Relaxed point defects in Sc2Si2O7 (Fd-3m)

Each is one defect in a periodic cell, named by the atoms that it adds and removes. Nearby atoms may have rearranged, and its site needn't be the most stable one. Unless it was free, the lattice is the bulk crystal's, which may come from another functional.

One interstitial F atom (FO56Sc16Si16, charge +1), loosely relaxed in r2SCAN:
89
Lattice="0 9.2863 0 -9.2863 0 0 0 0 9.2863" pbc="T T T"
Si -4.672 0.067 0.006
Sc -6.923 2.332 0.046
Si -9.276 4.641 0.006
Sc -4.697 4.675 0.066
O -1.184 3.505 0.627
O -5.809 8.162 0.672
O -8.174 1.187 1.144
O -5.36 1.226 1.148
O -3.558 3.107 1.117
O -8.065 3.916 1.15
O -3.463 5.857 1.123
O -6.26 5.819 1.151
O -8.104 7.638 1.162
O -3.52 8.7 1.192
F -1.892 1.55 1.387
O -0.517 5.549 1.359
O -1.214 7.52 1.411
O -1.132 8.928 1.434
O -5.81 3.523 1.659
Si -4.692 2.376 2.333
Si -6.93 4.675 2.33
Sc -2.254 4.709 2.288
Sc -4.582 7.047 2.302
Sc -7.082 9.245 2.337
Si -2.463 0.117 2.441
Sc -9.155 2.456 2.373
Si -9.198 6.84 2.359
O -3.597 1.194 3.056
O -8.012 5.85 3.069
O -2.948 8.116 3.43
O -8.711 8.194 3.395
O -5.864 1.683 3.479
O -7.656 3.526 3.493
O -3.959 3.501 3.487
O -1.157 3.513 3.494
O -5.762 5.343 3.475
O -5.814 8.153 3.472
O -1.274 0.784 3.557
O -1.097 6.258 3.555
O -3.454 5.839 3.944
O -8.182 1.209 3.955
Si -0.049 0.04 4.633
Si -6.984 2.367 4.649
Sc -2.359 2.382 4.639
Si -4.622 4.676 4.627
Si -2.316 6.993 4.646
Sc -4.75 0.075 4.687
Sc -0.047 4.67 4.709
Sc -6.861 6.897 4.659
O -5.803 3.513 5.335
O -1.173 8.159 5.32
O -6.301 1.193 5.788
O -3.523 1.218 5.81
O -8.141 3.033 5.81
O -3.479 4.015 5.788
O -8.121 5.833 5.815
O -5.326 5.853 5.773
O -1.633 5.851 5.835
O -3.5 7.703 5.773
O -8.142 8.637 5.774
O -0.712 1.192 5.853
O -1.171 3.527 6.306
O -5.814 8.165 6.262
Si -6.965 0.031 6.932
Sc -4.685 2.427 6.918
Si -4.657 7.008 6.929
Sc -0.032 7.035 6.885
Sc -2.324 0.11 6.985
Si -0.012 2.357 6.978
Sc -7.025 4.677 7.035
Si -2.329 4.7 6.965
O -8.125 1.186 7.629
O -3.502 5.859 7.601
O -5.811 0.722 8.108
O -8.613 3.517 8.112
O -5.823 3.522 8.147
O -3.047 3.548 8.075
O -5.812 6.321 8.103
O -7.637 8.14 8.095
O -3.98 8.181 8.115
O -1.166 8.177 8.072
O -1.169 1.661 8.207
O -1.193 5.388 8.179
O -3.473 1.215 8.631
O -8.122 5.813 8.619
Sc -2.48 7.006 9.075
Sc -9.103 9.272 9.101
Si -2.396 2.474 9.218
Si -6.948 6.972 9.283

One interstitial F atom (FO112Sc32Si32, charge -1), relaxed in r2SCAN:
177
Lattice="-9.2863 0 9.2863 0 9.2863 9.2863 -9.2863 9.2863 0" pbc="T T T"
O -1.624 1.188 1.159
O -3.487 3.011 1.165
O -6.275 5.8 1.165
O -8.098 7.662 1.159
Si -2.313 0.01 2.304
Sc -0.006 2.324 2.33
Si -6.966 4.641 2.323
Si -9.276 6.973 2.305
Sc -6.963 9.28 2.33
O -3.479 1.165 3.011
O -8.122 5.807 3.011
O -3.964 3.48 3.484
O -1.179 3.482 3.483
O -5.806 5.323 3.485
O -8.603 8.121 3.482
O -5.805 8.107 3.483
O -10.452 9.97 3.482
O -3.487 5.8 3.953
O -8.142 10.43 3.973
Sc -2.338 2.321 4.643
Si -4.645 4.642 4.645
Sc -0.006 4.635 4.641
Sc -6.965 6.948 4.644
Si -9.295 9.277 4.645
Sc -4.651 9.28 4.641
Si -6.988 11.584 4.667
O -5.804 3.482 5.333
O -10.451 8.122 5.323
O -6.279 1.163 5.802
O -8.124 3.007 5.802
O -3.479 3.954 5.8
O -10.913 5.808 5.799
O -8.127 5.789 5.805
O -5.332 5.807 5.801
O -1.624 5.805 5.776
O -12.765 7.659 5.799
O -3.481 7.662 5.776
O -8.133 8.588 5.812
O -12.783 10.445 5.806
O -9.984 10.439 5.812
O -6.295 10.431 5.82
O -8.142 12.278 5.82
O -5.804 8.121 6.281
O -10.452 12.769 6.281
Si -6.955 0.007 6.958
Si -9.28 2.331 6.958
Si -11.603 4.649 6.966
Sc -6.953 4.643 6.982
Si -2.313 4.659 6.954
Si -13.923 6.97 6.966
Sc -9.283 6.962 6.961
Si -4.626 6.974 6.955
Sc -11.61 9.29 6.961
Si -6.967 9.277 6.973
Sc -13.928 11.621 6.984
Si -9.295 11.605 6.973
Sc -4.652 11.61 6.97
Sc -6.963 13.921 6.971
O -8.124 1.162 7.646
O -3.465 5.821 7.592
O -12.747 5.826 7.655
O -8.133 10.439 7.662
O -1.042 8.244 8.007
O -8.591 3.491 8.123
O -10.435 5.333 8.114
O -5.781 6.289 8.135
O -13.239 8.137 8.114
O -10.441 8.132 8.119
O -7.645 8.121 8.129
O -3.925 8.157 8.094
O -15.082 9.983 8.124
O -5.804 9.97 8.13
O -10.451 10.928 8.129
O -12.284 12.791 8.135
O -8.603 12.769 8.13
O -5.805 12.768 8.144
O -10.415 14.647 8.094
O -5.767 3.52 8.16
O -8.12 5.808 8.592
O -12.765 10.453 8.592
O -3.481 10.475 8.589
O -8.097 15.091 8.589
Sc -2.187 7.089 9.152
Sc -9.234 0.053 9.256
Si -11.607 2.339 9.285
Sc -13.926 4.647 9.287
Si -9.288 4.649 9.281
Si -16.234 6.966 9.285
Sc -11.602 6.971 9.28
Si -6.959 6.959 9.292
Si -13.923 9.285 9.281
Sc -9.283 9.29 9.288
Si -4.626 9.296 9.278
Sc -16.214 11.645 9.334
Si -11.614 11.614 9.292
Sc -6.965 11.607 9.303
Si -9.276 13.945 9.278
Sc -13.857 14.006 9.317
O -10.461 3.504 9.97
O -15.068 8.112 9.97
O -5.781 8.116 9.962
O -10.456 12.791 9.962
O -12.533 15.326 10.212
O -12.763 5.809 10.442
O -9.977 5.826 10.425
O -8.12 7.659 10.443
O -12.747 8.595 10.425
O -3.466 8.66 10.431
O -10.914 10.453 10.443
O -5.333 10.451 10.444
O -8.122 13.24 10.444
O -9.913 15.107 10.429
O -8.163 3.965 10.457
O -6.326 5.793 10.456
O -14.607 10.41 10.457
O -8.127 10.445 10.461
O -17.395 10.463 10.463
O -12.779 12.248 10.457
O -10.435 8.137 10.917
O -5.806 12.767 10.929
O -10.415 17.443 10.89
O -15.239 12.62 10.974
F -13.702 14.159 11.38
Sc -11.64 14.003 11.534
Sc -13.852 16.225 11.533
Sc -11.609 4.647 11.604
Sc -13.925 6.964 11.604
Si -9.288 6.969 11.601
Si -11.603 9.285 11.601
Sc -6.953 9.268 11.608
Si -13.952 11.571 11.63
Sc -9.304 11.62 11.607
Si -4.645 11.606 11.61
Si -16.288 13.907 11.63
O -8.163 5.794 12.285
O -12.779 10.409 12.285
O -10.461 6.281 12.746
O -12.291 8.112 12.746
O -5.766 8.092 12.731
O -10.482 12.806 12.731
O -10.457 15.575 12.746
O -12.284 17.402 12.746
O -8.59 8.127 12.76
O -10.445 9.982 12.76
O -15.115 10.87 12.793
O -5.805 10.917 12.769
O -16.99 12.744 12.793
O -7.655 12.768 12.769
O -13.296 12.62 12.917
O -15.24 14.561 12.918
O -8.124 10.449 13.244
O -12.779 15.08 13.291
Si -11.607 6.965 13.912
Si -9.28 9.293 13.92
Sc -11.656 11.645 13.892
Si -6.967 11.606 13.931
Sc -9.305 13.931 13.916
Sc -16.213 16.202 13.891
Si -11.613 16.245 13.923
Sc -13.93 18.555 13.918
Si -13.952 13.907 13.966
O -10.442 8.13 14.579
O -15.114 12.744 14.668
O -8.124 8.605 15.088
O -9.968 10.448 15.089
O -12.785 10.464 15.073
O -12.779 13.252 15.128
O -17.395 15.074 15.073
O -14.607 15.08 15.128
O -10.445 12.777 15.555
O -15.081 17.414 15.555
Sc -9.232 6.997 16.197
Sc -11.578 9.34 16.199
O -10.443 10.958 17.407
O -12.291 12.791 17.425
O -15.068 15.568 17.426
O -16.901 17.416 17.407

One interstitial F atom (FO112Sc32Si32, atomic moments summing to 0.9 μB), relaxed in r2SCAN:
177
Lattice="-9.2863 0 9.2863 0 9.2863 9.2863 -9.2863 9.2863 0" pbc="T T T"
O -1.623 1.187 1.157
O -3.484 3.012 1.163
O -6.274 5.802 1.164
O -8.099 7.664 1.156
Si -2.312 0.011 2.303
Si -4.643 2.321 2.321
Sc -0.009 2.321 2.322
Si -6.965 4.643 2.322
Si -9.276 6.975 2.304
Sc -6.961 9.28 2.324
O -3.475 1.165 3.008
O -8.121 5.809 3.008
O -3.962 3.482 3.483
O -1.175 3.481 3.482
O -5.804 5.323 3.483
O -8.603 8.122 3.481
O -5.804 8.111 3.482
O -10.449 9.968 3.479
O -3.486 5.801 3.954
O -8.139 10.434 3.971
Si -6.963 2.322 4.642
Sc -2.336 2.322 4.644
Si -4.643 4.643 4.644
Sc -0.011 4.639 4.647
Sc -6.964 6.95 4.642
Si -9.293 9.279 4.644
Sc -4.646 9.281 4.641
Si -6.983 11.587 4.662
O -5.802 3.483 5.333
O -10.448 8.123 5.32
O -6.277 1.163 5.801
O -8.122 3.009 5.801
O -3.476 3.957 5.799
O -10.914 5.807 5.798
O -8.124 5.792 5.802
O -5.329 5.809 5.8
O -1.623 5.808 5.778
O -12.764 7.658 5.797
O -3.478 7.664 5.778
O -8.13 8.594 5.809
O -12.78 10.447 5.802
O -9.98 10.441 5.808
O -6.292 10.434 5.818
O -8.137 12.281 5.815
O -5.802 8.122 6.282
O -10.45 12.77 6.28
Si -6.953 0.006 6.957
Si -9.279 2.333 6.958
Sc -6.947 4.648 6.978
Si -11.602 4.652 6.966
Si -2.31 4.66 6.952
Si -13.92 6.969 6.967
Sc -9.281 6.959 6.96
Si -4.625 6.975 6.954
Sc -11.611 9.291 6.961
Si -6.965 9.279 6.972
Sc -13.923 11.624 6.979
Si -9.292 11.606 6.971
Sc -4.645 11.607 6.973
Sc -6.968 13.925 6.976
O -8.12 1.165 7.643
O -3.462 5.822 7.592
O -12.746 5.825 7.655
O -8.13 10.441 7.658
O -1.042 8.244 8.006
O -8.59 3.49 8.125
O -10.434 5.331 8.113
O -5.777 6.289 8.14
O -13.24 8.137 8.114
O -10.44 8.13 8.119
O -7.641 8.123 8.127
O -3.921 8.158 8.094
O -15.082 9.981 8.124
O -5.801 9.968 8.128
O -10.449 10.929 8.127
O -12.28 12.795 8.136
O -8.602 12.77 8.128
O -5.803 12.768 8.14
O -10.413 14.649 8.092
O -5.764 3.521 8.16
O -8.119 5.807 8.593
O -12.765 10.453 8.592
O -3.478 10.474 8.588
O -8.099 15.094 8.588
Sc -2.186 7.087 9.152
Sc -9.233 0.048 9.258
Si -11.605 2.339 9.283
Sc -13.926 4.648 9.288
Si -9.287 4.651 9.281
Si -16.233 6.967 9.284
Sc -11.601 6.968 9.28
Si -6.96 6.96 9.29
Si -13.92 9.285 9.28
Sc -9.282 9.292 9.29
Si -4.625 9.297 9.277
Sc -16.219 11.635 9.313
Si -11.612 11.611 9.291
Sc -6.965 11.608 9.3
Si -9.274 13.946 9.276
Sc -13.842 14.006 9.306
O -10.457 3.504 9.968
O -15.068 8.115 9.968
O -5.778 8.114 9.96
O -10.457 12.794 9.958
O -12.534 15.33 10.213
O -12.764 5.809 10.443
O -9.976 5.824 10.425
O -8.119 7.658 10.443
O -12.748 8.599 10.427
O -3.464 8.661 10.429
O -10.913 10.453 10.443
O -5.329 10.451 10.441
O -8.12 13.243 10.441
O -9.913 15.108 10.427
O -8.164 3.965 10.458
O -6.329 5.794 10.463
O -14.608 10.41 10.456
O -8.124 10.447 10.458
O -17.394 10.464 10.458
O -12.777 12.246 10.455
O -10.435 8.136 10.918
O -5.804 12.769 10.927
O -10.415 17.444 10.886
O -15.237 12.623 10.97
F -13.698 14.151 11.374
Sc -11.631 14.002 11.52
Sc -13.848 16.227 11.529
Sc -11.61 4.648 11.605
Sc -13.925 6.964 11.604
Si -9.288 6.969 11.599
Si -11.602 9.284 11.599
Sc -6.95 9.271 11.604
Si -13.949 11.57 11.628
Sc -9.3 11.624 11.602
Si -16.291 13.907 11.63
O -8.164 5.791 12.286
O -12.778 10.41 12.286
O -10.459 6.281 12.746
O -12.29 8.115 12.746
O -5.765 8.089 12.73
O -10.481 12.807 12.728
O -10.461 15.575 12.742
O -12.281 17.4 12.742
O -8.589 8.125 12.76
O -10.445 9.981 12.76
O -15.113 10.868 12.791
O -5.802 10.917 12.767
O -16.987 12.745 12.789
O -7.654 12.77 12.766
O -13.291 12.623 12.915
O -15.238 14.563 12.916
O -8.123 10.449 13.243
O -12.785 15.082 13.293
Si -11.605 6.967 13.911
Si -9.279 9.292 13.918
Sc -11.635 11.636 13.898
Sc -9.3 13.935 13.911
Sc -16.221 16.221 13.9
Si -11.612 16.246 13.925
Sc -13.926 18.558 13.915
Si -13.951 13.907 13.969
O -10.44 8.131 14.579
O -15.111 12.746 14.666
O -8.121 8.608 15.086
O -12.78 10.464 15.073
O -9.965 10.451 15.086
O -12.779 13.252 15.13
O -17.395 15.078 15.073
O -14.608 15.078 15.129
O -10.447 12.777 15.555
O -15.082 17.412 15.555
Sc -9.234 6.993 16.199
Sc -11.58 9.335 16.199
O -10.441 10.956 17.406
O -12.289 12.79 17.423
O -15.067 15.568 17.424
O -16.901 17.417 17.405

One interstitial Na atom (NaO56Sc16Si16, charge +1), loosely relaxed in r2SCAN:
89
Lattice="0 9.2863 0 -9.2863 0 0 0 0 9.2863" pbc="T T T"
Sc -0.122 0.041 0.029
Sc -4.599 4.519 0.027
Si -0.027 4.615 0.033
O -5.83 8.099 0.636
O -1.205 3.436 0.717
O -1.758 1.008 0.99
O -3.635 2.882 0.988
O -5.424 1.116 1.101
O -6.276 5.806 1.138
O -8.122 7.653 1.138
O -3.526 8.505 1.101
O -8.177 1.176 1.161
O -8.139 3.981 1.214
O -3.465 5.75 1.161
O -0.661 5.789 1.214
O -5.833 3.478 1.62
O -1.164 8.096 1.622
Sc -4.705 6.938 2.23
Sc -6.99 9.224 2.232
Si -4.743 2.278 2.26
Si -6.928 4.687 2.317
Si -9.242 7.001 2.317
Si -2.363 9.188 2.26
Na -2.227 2.417 2.387
Sc -8.991 2.465 2.453
Sc -2.176 4.941 2.456
O -3.63 1.013 2.866
O -8.076 5.852 3.029
O -1.202 0.739 3.418
O -3.903 3.441 3.415
O -5.734 5.329 3.442
O -5.799 8.128 3.428
O -8.599 8.195 3.442
O -5.831 1.639 3.461
O -7.576 3.544 3.527
O -1.097 6.353 3.529
O -3.002 8.099 3.462
O -1.058 3.583 3.563
O -8.134 1.23 3.965
O -3.411 5.794 3.965
Sc -4.594 0.047 4.502
Si -0.022 0.051 4.6
Si -4.591 4.618 4.598
Si -6.925 2.335 4.671
Sc -9.202 4.724 4.707
Sc -6.912 7.015 4.668
Si -2.306 7.004 4.671
Sc -2.172 2.467 4.915
O -5.73 3.459 5.31
O -1.182 8.198 5.311
O -3.461 1.179 5.733
O -6.273 1.156 5.79
O -0.657 1.233 5.771
O -8.075 3.051 5.835
O -3.408 3.984 5.769
O -5.297 5.785 5.767
O -8.063 5.866 5.85
O -1.592 5.853 5.837
O -3.485 7.655 5.79
O -8.142 8.631 5.768
O -5.83 8.098 6.242
O -1.095 3.546 6.331
Sc -4.7 2.25 6.921
Si -4.667 6.946 6.927
Sc -2.392 9.228 6.922
Si -6.982 9.262 6.927
Si -9.24 2.335 6.984
Sc -6.912 4.685 7
Si -2.307 4.687 6.983
Sc -9.244 7.016 7
O -8.12 1.157 7.633
O -3.486 5.808 7.633
O -5.83 0.651 8.082
O -1.165 1.637 8.074
O -5.802 3.442 8.111
O -3.005 3.476 8.073
O -5.83 6.26 8.082
O -7.669 8.1 8.082
O -3.991 8.097 8.082
O -1.199 8.126 8.111
O -8.6 3.46 8.177
O -1.183 5.328 8.177
O -3.524 1.116 8.488
O -8.143 5.786 8.612
Sc -6.992 2.245 9.204
Si -2.363 2.278 9.166
Si -6.983 6.946 9.244
Sc -2.398 6.937 9.205
Si -4.675 9.252 9.235

One interstitial Na atom (NaO56Sc16Si16, charge -1), loosely relaxed in r2SCAN:
89
Lattice="0 9.2863 0 -9.2863 0 0 0 0 9.2863" pbc="T T T"
Sc -4.647 4.543 0.039
Si -0.026 4.617 0.031
Sc -0.097 9.28 0.045
O -5.828 8.1 0.616
O -1.206 3.437 0.681
O -1.76 1.006 0.983
O -3.64 2.878 0.979
O -5.421 1.121 1.106
O -8.214 1.168 1.125
O -3.479 5.708 1.122
O -6.276 5.794 1.131
O -8.133 7.655 1.133
O -3.519 8.509 1.107
O -8.136 3.982 1.212
O -0.659 5.797 1.21
O -5.83 3.477 1.628
O -1.161 8.104 1.632
Sc -6.984 0.044 2.318
Si -4.728 2.284 2.257
Si -6.92 4.693 2.313
Sc -4.595 6.945 2.318
Si -9.235 7.009 2.314
Si -2.357 9.205 2.259
Na -2.22 2.431 2.359
Sc -8.976 2.463 2.471
Sc -2.177 4.961 2.469
O -3.619 1.024 2.872
O -8.071 5.858 3.018
O -1.192 0.738 3.421
O -3.908 3.449 3.417
O -5.73 5.324 3.448
O -5.822 8.105 3.384
O -8.602 8.2 3.448
O -5.823 1.655 3.464
O -7.553 3.559 3.541
O -1.074 3.575 3.513
O -1.081 6.38 3.543
O -2.986 8.109 3.465
O -8.11 1.214 3.972
O -3.429 5.82 3.971
Sc -4.622 0.02 4.541
Si -0.02 0.048 4.605
Si -4.593 4.62 4.602
Sc -6.923 7.005 4.644
Si -6.919 2.342 4.675
Sc -9.205 4.723 4.677
Si -2.3 7.01 4.675
Sc -2.165 2.47 4.906
O -5.726 3.456 5.319
O -1.185 8.203 5.319
O -3.453 1.189 5.744
O -6.279 1.152 5.79
O -0.642 1.234 5.76
O -8.063 3.031 5.844
O -3.405 3.997 5.755
O -5.296 5.78 5.767
O -1.61 5.864 5.843
O -3.49 7.649 5.789
O -8.146 8.631 5.768
O -8.048 5.877 5.87
O -5.829 8.099 6.237
O -1.093 3.548 6.326
Sc -4.709 2.242 6.924
Si -4.672 6.936 6.933
Sc -2.397 9.22 6.927
Si -6.99 9.255 6.933
Si -9.244 2.327 6.984
Sc -6.931 4.649 6.964
Si -2.316 4.682 6.982
Sc -9.276 7 6.964
O -8.123 1.151 7.628
O -3.492 5.802 7.626
O -5.834 0.649 8.079
O -1.174 1.631 8.058
O -5.811 3.442 8.122
O -3.011 3.466 8.055
O -5.832 6.254 8.078
O -7.673 8.097 8.079
O -3.994 8.093 8.08
O -1.194 8.118 8.125
O -8.601 3.457 8.169
O -1.184 5.324 8.168
O -3.531 1.109 8.495
O -8.146 5.782 8.62
Sc -7.001 2.247 9.223
Si -2.363 2.279 9.154
Sc -2.394 6.928 9.226
Si -4.692 9.236 9.24
Si -6.976 6.95 9.256

One interstitial Cl atom (ClO56Sc16Si16, charge -1), loosely relaxed in r2SCAN:
89
Lattice="0 9.2863 0 -9.2863 0 0 0 0 9.2863" pbc="T T T"
Sc -0.138 0.076 0.02
Sc -4.609 4.52 0.006
Si -0.041 4.608 0
O -1.229 3.464 0.443
O -5.833 8.08 0.637
O -1.796 0.927 0.902
O -3.747 2.856 0.879
O -5.456 1.096 1.1
O -6.287 5.793 1.147
O -8.128 7.656 1.132
O -3.541 8.482 1.103
O -8.202 1.184 1.191
O -8.191 3.97 1.225
O -3.461 5.728 1.174
O -0.681 5.766 1.209
O -5.891 3.459 1.581
O -1.182 8.067 1.596
Si -4.749 2.285 2.248
Sc -4.687 6.933 2.248
Si -6.951 4.668 2.323
Si -9.252 7.008 2.288
Sc -7.005 9.245 2.262
Si -2.366 9.2 2.26
Sc -9.043 2.474 2.545
Cl -2.058 2.623 2.527
Sc -2.175 4.878 2.485
O -3.707 0.948 2.844
O -8.096 5.859 3.004
O -1.181 0.546 3.434
O -4.137 3.482 3.4
O -5.794 8.135 3.428
O -5.859 1.618 3.456
O -7.514 3.547 3.536
O -5.783 5.382 3.465
O -1.114 6.402 3.516
O -3.03 8.08 3.455
O -8.57 8.156 3.456
O -0.736 3.677 3.925
O -8.137 1.204 3.977
O -3.427 5.788 3.955
Sc -4.599 0.08 4.49
Si -0.017 0.003 4.608
Si -4.627 4.621 4.596
Si -6.937 2.34 4.674
Sc -9.199 5.07 4.677
Sc -6.834 7.026 4.711
Si -2.335 7.016 4.671
Sc -2.118 2.477 4.849
O -1.171 8.162 5.344
O -5.756 3.475 5.359
O -3.446 1.185 5.721
O -3.402 3.985 5.719
O -6.26 1.143 5.785
O -0.655 1.206 5.761
O -5.276 5.795 5.765
O -1.608 5.86 5.817
O -3.493 7.661 5.795
O -8.129 8.632 5.774
O -8.044 3.01 5.87
O -7.97 5.932 5.946
O -5.824 8.093 6.266
O -1.111 3.527 6.41
Sc -4.666 2.251 6.932
Si -4.66 6.933 6.945
Si -6.985 9.267 6.936
Sc -2.353 9.256 6.909
Si -9.25 2.338 6.967
Sc -6.943 4.573 6.966
Si -2.305 4.663 6.957
Sc -9.229 6.991 7.09
O -3.48 5.792 7.629
O -8.139 1.14 7.652
O -1.182 1.596 8.038
O -3.063 3.457 8.017
O -5.84 0.638 8.085
O -5.809 3.415 8.115
O -1.163 5.384 8.128
O -5.822 6.236 8.094
O -7.658 8.088 8.088
O -3.996 8.075 8.096
O -1.207 8.127 8.121
O -8.554 3.472 8.151
O -3.542 1.095 8.459
O -8.154 5.787 8.643
Si -2.381 2.279 9.153
Sc -2.388 6.938 9.236
Si -4.688 9.237 9.234
Sc -7.002 2.27 9.262
Si -6.976 6.93 9.251

One interstitial Cl atom (ClO56Sc16Si16, charge +1), loosely relaxed in r2SCAN:
89
Lattice="0 9.2863 0 -9.2863 0 0 0 0 9.2863" pbc="T T T"
Sc -2.292 7.023 0.123
O -5.902 8.214 0.635
O -1.119 3.442 0.708
O -7.843 1.239 1.086
O -5.255 1.214 1.107
O -8.026 4.095 1.131
O -8.216 7.697 1.051
O -3.46 3.025 1.169
O -3.451 5.788 1.202
O -0.672 5.775 1.171
O -6.221 5.886 1.151
O -3.619 8.519 1.238
O -2.052 1.053 1.271
Cl -0.449 0.915 1.409
O -5.767 3.544 1.609
O -1.394 7.962 1.787
Sc -6.95 -0.001 2.323
Si -4.663 2.333 2.321
Sc -2.321 4.584 2.338
Si -6.869 4.767 2.313
Si -0.032 6.971 2.312
Sc -8.891 2.775 2.363
Sc -4.637 6.903 2.394
Si -2.536 9.126 2.482
O -8.045 5.917 2.956
O -3.62 1.084 3.089
O -5.902 1.687 3.395
O -8.635 8.19 3.418
O -3.939 3.447 3.489
O -1.1 3.438 3.492
O -7.545 3.648 3.535
O -5.726 5.363 3.474
O -5.812 8.13 3.478
O -1.393 0.534 3.647
O -1.105 6.229 3.553
O -3.135 8.017 3.591
O -8.215 1.27 3.912
O -3.419 5.734 3.998
Si -0.032 0.01 4.638
Sc -2.293 2.196 4.581
Si -6.953 2.351 4.624
Sc -7.052 7.016 4.59
Si -4.604 4.629 4.661
Si -2.293 6.914 4.695
Sc -4.64 9.218 4.705
Sc -0.079 4.628 4.765
O -5.772 3.481 5.317
O -1.105 8.055 5.378
O -6.222 1.17 5.722
O -8.047 8.65 5.694
O -3.451 1.121 5.82
O -0.672 1.15 5.834
O -8.108 3.035 5.788
O -3.468 3.935 5.826
O -8.126 5.818 5.79
O -5.299 5.792 5.817
O -1.628 5.762 5.845
O -3.42 7.61 5.876
O -5.726 8.134 6.245
O -1.141 3.479 6.304
Si -6.868 0.009 6.841
Sc -4.599 2.358 6.885
Sc -6.9 4.695 6.918
Si -9.26 2.346 6.955
Si -2.326 4.619 6.991
Sc -0.08 6.846 6.975
Si -4.604 6.947 6.979
Sc -2.325 9.268 7.025
O -8.024 1.192 7.518
O -3.47 5.78 7.674
O -7.546 8.075 7.961
O -5.766 0.712 8.064
O -8.559 3.469 8.139
O -2.984 3.478 8.125
O -5.711 3.552 8.057
O -1.141 5.305 8.129
O -5.774 6.291 8.126
O -1.119 1.612 8.166
O -3.939 8.118 8.162
O -1.101 8.115 8.169
O -3.457 1.15 8.584
O -8.108 5.822 8.573
Sc -8.895 9.245 8.836
Sc -6.762 2.365 9.228
Si -2.359 2.359 9.249
Si -4.66 -0.001 9.277
Si -9.26 4.654 9.262
Sc -4.602 4.719 9.259
Si -6.952 6.987 9.257

One interstitial Cl atom (ClO56Sc16Si16, charge +3), loosely relaxed in r2SCAN:
89
Lattice="0 9.2863 0 -9.2863 0 0 0 0 9.2863" pbc="T T T"
Si -2.413 2.463 0.048
Si -0.007 4.688 0.029
Si -6.767 6.744 0.011
Sc -7.038 2.492 0.147
Sc -0.774 0.243 0.229
O -5.653 7.983 0.582
O -1.236 3.598 0.734
O -5.412 1.131 1.139
O -3.478 5.828 1.134
O -0.655 5.933 1.125
O -7.942 7.678 1.091
O -8.358 1.198 1.21
O -3.601 3.071 1.158
O -8.175 3.995 1.222
O -6.212 5.721 1.186
O -3.441 8.657 1.176
O -1.824 1.391 1.387
O -5.901 3.452 1.684
O -1.165 8.224 1.738
Si -4.722 2.324 2.323
Sc -4.62 7.041 2.258
Sc -0.073 2.427 2.431
Si -6.986 4.666 2.38
Sc -2.402 4.688 2.373
Si -0.055 7.003 2.372
Si -2.408 0.05 2.458
Sc -7.032 0.16 2.506
O -8.104 5.903 2.96
O -3.6 1.16 3.07
O -5.82 8.167 3.439
O -5.898 1.686 3.459
O -4.003 3.486 3.484
O -5.827 5.34 3.507
O -1.166 6.298 3.488
O -3.034 8.131 3.514
O -8.615 8.195 3.453
O -1.234 0.737 3.594
O -7.722 3.557 3.555
O -1.236 3.551 3.551
O -8.174 1.226 4
O -3.477 5.8 3.953
Si -4.652 4.65 4.645
Sc -6.921 6.923 4.594
Si -2.322 6.947 4.632
Sc -4.607 9.267 4.624
Si -0.009 0.032 4.688
Si -6.984 2.385 4.668
Sc -2.425 2.378 4.67
Sc -0.037 4.663 4.697
O -5.826 3.511 5.341
O -1.13 8.108 5.336
O -6.22 1.192 5.728
O -3.482 1.14 5.827
O -3.477 3.959 5.797
O -8.099 5.806 5.805
O -5.291 5.804 5.795
O -1.618 5.801 5.799
O -3.435 7.633 5.795
O -8.064 8.624 5.785
O -0.657 1.127 5.93
O -8.113 2.976 5.893
O -5.737 8.092 6.197
O -1.164 3.49 6.299
Si -6.784 0.022 6.756
Sc -6.914 4.602 6.925
Si -2.323 4.635 6.946
Si -4.583 6.944 6.937
Sc -0.055 6.918 6.908
Sc -2.314 9.192 6.863
Sc -4.627 2.258 7.042
Si -0.049 2.365 7.005
O -3.431 5.804 7.625
O -7.961 1.097 7.674
O -5.666 0.589 7.994
O -7.456 7.992 7.999
O -3.038 3.521 8.13
O -1.128 5.34 8.106
O -5.731 6.191 8.081
O -3.872 8.104 8.097
O -1.107 8.136 8.13
O -1.176 1.744 8.217
O -5.824 3.439 8.167
O -8.617 3.453 8.193
O -8.058 5.782 8.625
O -3.448 1.181 8.655
Cl -7.846 9.072 9.107
Sc -2.317 6.867 9.18
Sc -4.61 4.613 9.275
Si -4.599 9.265 9.264
